Relaxed structures from a DFT study of Mo(NH3)(CO)2 adsorbed on Mo/N-terminated β-Mo2N(001)

They can include metastable forms and reference structures, such as a clean host or a free molecule. Learned potentials proposed many of the starting structures, and made any amorphous part.

A slab (C2H3Mo73N37O2), relaxed in rev-vdW-DF2 with the first 72 atoms held:
117
Lattice="12.0037 0 0 -3.0009 9.0027 0 0 0 27.5" pbc="T T F"
Mo 1.511 1.5 6
Mo 7.512 1.5 6
Mo -1.49 4.501 6
Mo 4.511 4.501 6
Mo 1.51 7.502 6
Mo 7.512 7.502 6
N 0.01 0 6.094
N 6.012 0 6.094
N 3.011 3.001 6.094
N 9.013 3.001 6.094
N 0.01 6.002 6.094
N 6.012 6.002 6.094
Mo 4.511 1.5 6.189
Mo 10.513 1.5 6.189
Mo 1.511 4.501 6.189
Mo 7.512 4.501 6.189
Mo -1.49 7.502 6.189
Mo 4.511 7.502 6.189
Mo 3.011 0 7.997
Mo 9.013 0 7.997
Mo 0.01 3.001 7.997
Mo 6.012 3.001 7.997
Mo 3.011 6.002 7.997
Mo 9.013 6.002 7.997
N 1.511 1.5 8.091
N 7.512 1.5 8.091
N -1.49 4.501 8.091
N 4.511 4.501 8.091
N 1.51 7.502 8.091
N 7.512 7.502 8.091
Mo 0.01 0 8.185
Mo 6.012 0 8.185
Mo 3.011 3.001 8.185
Mo 9.013 3.001 8.185
Mo 0.01 6.002 8.185
Mo 6.012 6.002 8.185
Mo 4.511 1.5 9.993
Mo 10.513 1.5 9.993
Mo 1.511 4.501 9.993
Mo 7.512 4.501 9.993
Mo -1.49 7.502 9.993
Mo 4.511 7.502 9.993
N 3.011 0 10.088
N 9.013 0 10.088
N 0.01 3.001 10.088
N 6.012 3.001 10.088
N 3.011 6.002 10.088
N 9.013 6.002 10.088
Mo 1.511 1.5 10.182
Mo 7.512 1.5 10.182
Mo -1.49 4.501 10.182
Mo 4.511 4.501 10.182
Mo 1.51 7.502 10.182
Mo 7.512 7.502 10.182
Mo 0.01 0 11.99
Mo 6.012 0 11.99
Mo 3.011 3.001 11.99
Mo 9.013 3.001 11.99
Mo 0.01 6.002 11.99
Mo 6.012 6.002 11.99
N 4.511 1.5 12.084
N 10.513 1.5 12.084
N 1.511 4.501 12.084
N 7.512 4.501 12.084
N -1.49 7.502 12.084
N 4.511 7.502 12.084
Mo 3.011 0 12.178
Mo 9.013 0 12.178
Mo 0.01 3.001 12.178
Mo 6.012 3.001 12.178
Mo 3.011 6.002 12.178
Mo 9.013 6.002 12.178
N 6.001 0.001 14.039
N 3.038 2.978 14.029
N -2.987 8.992 14.033
Mo 1.578 1.432 14.066
Mo 7.496 1.519 14.149
N 9.018 3.011 14.096
Mo 4.525 4.501 14.136
N 0.017 5.971 14.095
N 5.998 6.02 14.054
Mo 7.434 7.573 14.124
Mo 10.516 1.484 14.226
Mo 7.463 4.431 14.213
Mo -1.495 4.497 14.152
Mo 1.52 4.494 14.246
Mo -1.41 7.532 14.206
Mo 1.492 7.518 14.159
Mo 4.518 1.493 14.273
Mo 4.514 7.515 14.268
Mo 0.037 2.974 15.946
Mo 8.969 6.034 15.883
Mo 8.978 0.029 15.998
Mo 3.007 3.018 16.011
Mo 6.078 3.089 16.029
Mo 2.976 6.026 15.973
Mo -2.898 8.938 16.048
Mo -0.069 8.928 16.025
Mo 3.038 8.983 16.043
Mo 6.047 5.92 16.081
N 1.531 1.527 16.212
Mo 9.075 3.193 16.2
Mo -0.176 5.943 16.198
N 7.528 1.541 16.275
N 4.446 4.513 16.261
N 1.501 7.468 16.289
N 7.435 7.588 16.28
N -0.965 3.975 17.193
C 8.018 4.482 17.449
C -1.474 7.004 17.44
O 6.703 4.574 17.696
O -1.577 8.314 17.698
Mo 9.828 5.192 18.073
H 8.074 6.96 19.107
N 8.683 6.354 19.674
H 8.068 5.799 20.276
H 9.247 6.972 20.263

A slab (C2H3Mo73N37O2), relaxed in rev-vdW-DF2 with the first 72 atoms held:
117
Lattice="12.0037 0 0 -3.0009 9.0027 0 0 0 27.5" pbc="T T F"
Mo 1.511 1.5 6
Mo 7.512 1.5 6
Mo -1.49 4.501 6
Mo 4.511 4.501 6
Mo 1.51 7.502 6
Mo 7.512 7.502 6
N 0.01 0 6.094
N 6.012 0 6.094
N 3.011 3.001 6.094
N 9.013 3.001 6.094
N 0.01 6.002 6.094
N 6.012 6.002 6.094
Mo 4.511 1.5 6.189
Mo 10.513 1.5 6.189
Mo 1.511 4.501 6.189
Mo 7.512 4.501 6.189
Mo -1.49 7.502 6.189
Mo 4.511 7.502 6.189
Mo 3.011 0 7.997
Mo 9.013 0 7.997
Mo 0.01 3.001 7.997
Mo 6.012 3.001 7.997
Mo 3.011 6.002 7.997
Mo 9.013 6.002 7.997
N 1.511 1.5 8.091
N 7.512 1.5 8.091
N -1.49 4.501 8.091
N 4.511 4.501 8.091
N 1.51 7.502 8.091
N 7.512 7.502 8.091
Mo 0.01 0 8.185
Mo 6.012 0 8.185
Mo 3.011 3.001 8.185
Mo 9.013 3.001 8.185
Mo 0.01 6.002 8.185
Mo 6.012 6.002 8.185
Mo 4.511 1.5 9.993
Mo 10.513 1.5 9.993
Mo 1.511 4.501 9.993
Mo 7.512 4.501 9.993
Mo -1.49 7.502 9.993
Mo 4.511 7.502 9.993
N 3.011 0 10.088
N 9.013 0 10.088
N 0.01 3.001 10.088
N 6.012 3.001 10.088
N 3.011 6.002 10.088
N 9.013 6.002 10.088
Mo 1.511 1.5 10.182
Mo 7.512 1.5 10.182
Mo -1.49 4.501 10.182
Mo 4.511 4.501 10.182
Mo 1.51 7.502 10.182
Mo 7.512 7.502 10.182
Mo 0.01 0 11.99
Mo 6.012 0 11.99
Mo 3.011 3.001 11.99
Mo 9.013 3.001 11.99
Mo 0.01 6.002 11.99
Mo 6.012 6.002 11.99
N 4.511 1.5 12.084
N 10.513 1.5 12.084
N 1.511 4.501 12.084
N 7.512 4.501 12.084
N -1.49 7.502 12.084
N 4.511 7.502 12.084
Mo 3.011 0 12.178
Mo 9.013 0 12.178
Mo 0.01 3.001 12.178
Mo 6.012 3.001 12.178
Mo 3.011 6.002 12.178
Mo 9.013 6.002 12.178
Mo 4.518 4.485 13.95
N 9.007 2.993 14.035
N 2.999 8.996 14.04
Mo 7.567 1.447 14.052
Mo 1.505 1.499 14.072
N 3.005 3.011 14.083
N -0.007 6.001 14.073
N 6.01 6.001 14.07
N 8.997 9 14.051
Mo 4.423 1.454 14.23
Mo 10.505 4.466 14.191
Mo 7.547 4.55 14.243
Mo 1.48 7.53 14.173
Mo 4.529 7.521 14.248
Mo 7.522 7.486 14.172
Mo 10.501 1.532 14.269
Mo 1.493 4.475 14.274
Mo -1.479 7.526 14.271
Mo 2.977 6.031 15.931
Mo 2.983 0.028 15.989
Mo 11.963 0.021 16.044
Mo 0.025 3.017 15.987
Mo 6.043 2.959 15.967
N 4.484 4.614 16.039
Mo 9.03 6.036 15.964
Mo 2.965 8.998 16.025
Mo 5.994 8.978 15.969
Mo 8.944 3.109 16.111
Mo 0.027 6.02 16.058
Mo 6.052 6.112 16.12
N 7.549 1.428 16.179
N 1.488 1.506 16.2
Mo 3.037 3.016 16.308
N -1.476 4.527 16.337
N 1.471 7.538 16.356
N 7.562 7.533 16.403
C 6.95 3.698 17.702
Mo 5.093 4.313 17.983
O 8.165 3.606 18.086
C 3.163 3.232 18.239
O 3.468 3.573 19.389
N 5.985 5.217 19.848
H 7.004 5.285 19.759
H 5.619 6.156 20.029
H 5.778 4.636 20.668

A slab (C2H3Mo73N37O2), relaxed in rev-vdW-DF2 with the first 72 atoms held:
117
Lattice="12.0037 0 0 -3.0009 9.0027 0 0 0 27.5" pbc="T T F"
Mo 1.511 1.5 6
Mo 7.512 1.5 6
Mo -1.49 4.501 6
Mo 4.511 4.501 6
Mo 1.51 7.502 6
Mo 7.512 7.502 6
N 0.01 0 6.094
N 6.012 0 6.094
N 3.011 3.001 6.094
N 9.013 3.001 6.094
N 0.01 6.002 6.094
N 6.012 6.002 6.094
Mo 4.511 1.5 6.189
Mo 10.513 1.5 6.189
Mo 1.511 4.501 6.189
Mo 7.512 4.501 6.189
Mo -1.49 7.502 6.189
Mo 4.511 7.502 6.189
Mo 3.011 0 7.997
Mo 9.013 0 7.997
Mo 0.01 3.001 7.997
Mo 6.012 3.001 7.997
Mo 3.011 6.002 7.997
Mo 9.013 6.002 7.997
N 1.511 1.5 8.091
N 7.512 1.5 8.091
N -1.49 4.501 8.091
N 4.511 4.501 8.091
N 1.51 7.502 8.091
N 7.512 7.502 8.091
Mo 0.01 0 8.185
Mo 6.012 0 8.185
Mo 3.011 3.001 8.185
Mo 9.013 3.001 8.185
Mo 0.01 6.002 8.185
Mo 6.012 6.002 8.185
Mo 4.511 1.5 9.993
Mo 10.513 1.5 9.993
Mo 1.511 4.501 9.993
Mo 7.512 4.501 9.993
Mo -1.49 7.502 9.993
Mo 4.511 7.502 9.993
N 3.011 0 10.088
N 9.013 0 10.088
N 0.01 3.001 10.088
N 6.012 3.001 10.088
N 3.011 6.002 10.088
N 9.013 6.002 10.088
Mo 1.511 1.5 10.182
Mo 7.512 1.5 10.182
Mo -1.49 4.501 10.182
Mo 4.511 4.501 10.182
Mo 1.51 7.502 10.182
Mo 7.512 7.502 10.182
Mo 0.01 0 11.99
Mo 6.012 0 11.99
Mo 3.011 3.001 11.99
Mo 9.013 3.001 11.99
Mo 0.01 6.002 11.99
Mo 6.012 6.002 11.99
N 4.511 1.5 12.084
N 10.513 1.5 12.084
N 1.511 4.501 12.084
N 7.512 4.501 12.084
N -1.49 7.502 12.084
N 4.511 7.502 12.084
Mo 3.011 0 12.178
Mo 9.013 0 12.178
Mo 0.01 3.001 12.178
Mo 6.012 3.001 12.178
Mo 3.011 6.002 12.178
Mo 9.013 6.002 12.178
N 3 3.011 14.047
N 6.016 5.992 14.012
N 8.999 8.982 14.044
N 6.005 0.019 14.051
Mo 1.519 1.521 14.104
Mo 7.516 1.49 14.146
N 9.04 2.978 14.063
Mo 4.49 4.487 14.125
N -0.004 6.01 14.053
Mo 1.51 7.519 14.144
Mo 7.505 4.477 14.211
Mo 10.509 4.478 14.164
Mo 4.529 7.5 14.204
Mo 7.515 7.474 14.187
Mo -1.438 7.588 14.244
Mo 4.514 1.465 14.258
Mo 10.585 1.567 14.251
Mo 1.452 4.476 14.262
Mo 3.036 0.033 15.977
Mo -0.001 3.044 15.996
Mo 3.01 2.985 16.036
Mo 6.108 3.021 16.037
Mo 5.912 5.868 16.043
Mo -0.035 5.998 16.046
Mo 3.043 6.072 16.02
Mo 0.087 0.085 16.078
Mo 8.929 3.121 16.104
Mo 3.13 8.852 16.088
N 7.596 1.408 16.244
Mo 8.808 6.106 16.184
Mo 6.12 8.793 16.198
N 1.522 1.55 16.306
N 4.433 4.407 16.303
N -1.506 4.545 16.338
N 1.438 7.517 16.276
N 8.074 8.119 17.346
C 7.462 5.075 17.403
C 5.095 7.424 17.411
O 7.479 3.73 17.663
O 3.756 7.414 17.67
Mo 6.919 6.9 18.203
H 6.103 4.799 19.84
H 4.893 5.925 19.84
N 5.904 5.798 19.959
H 6.137 6.051 20.922
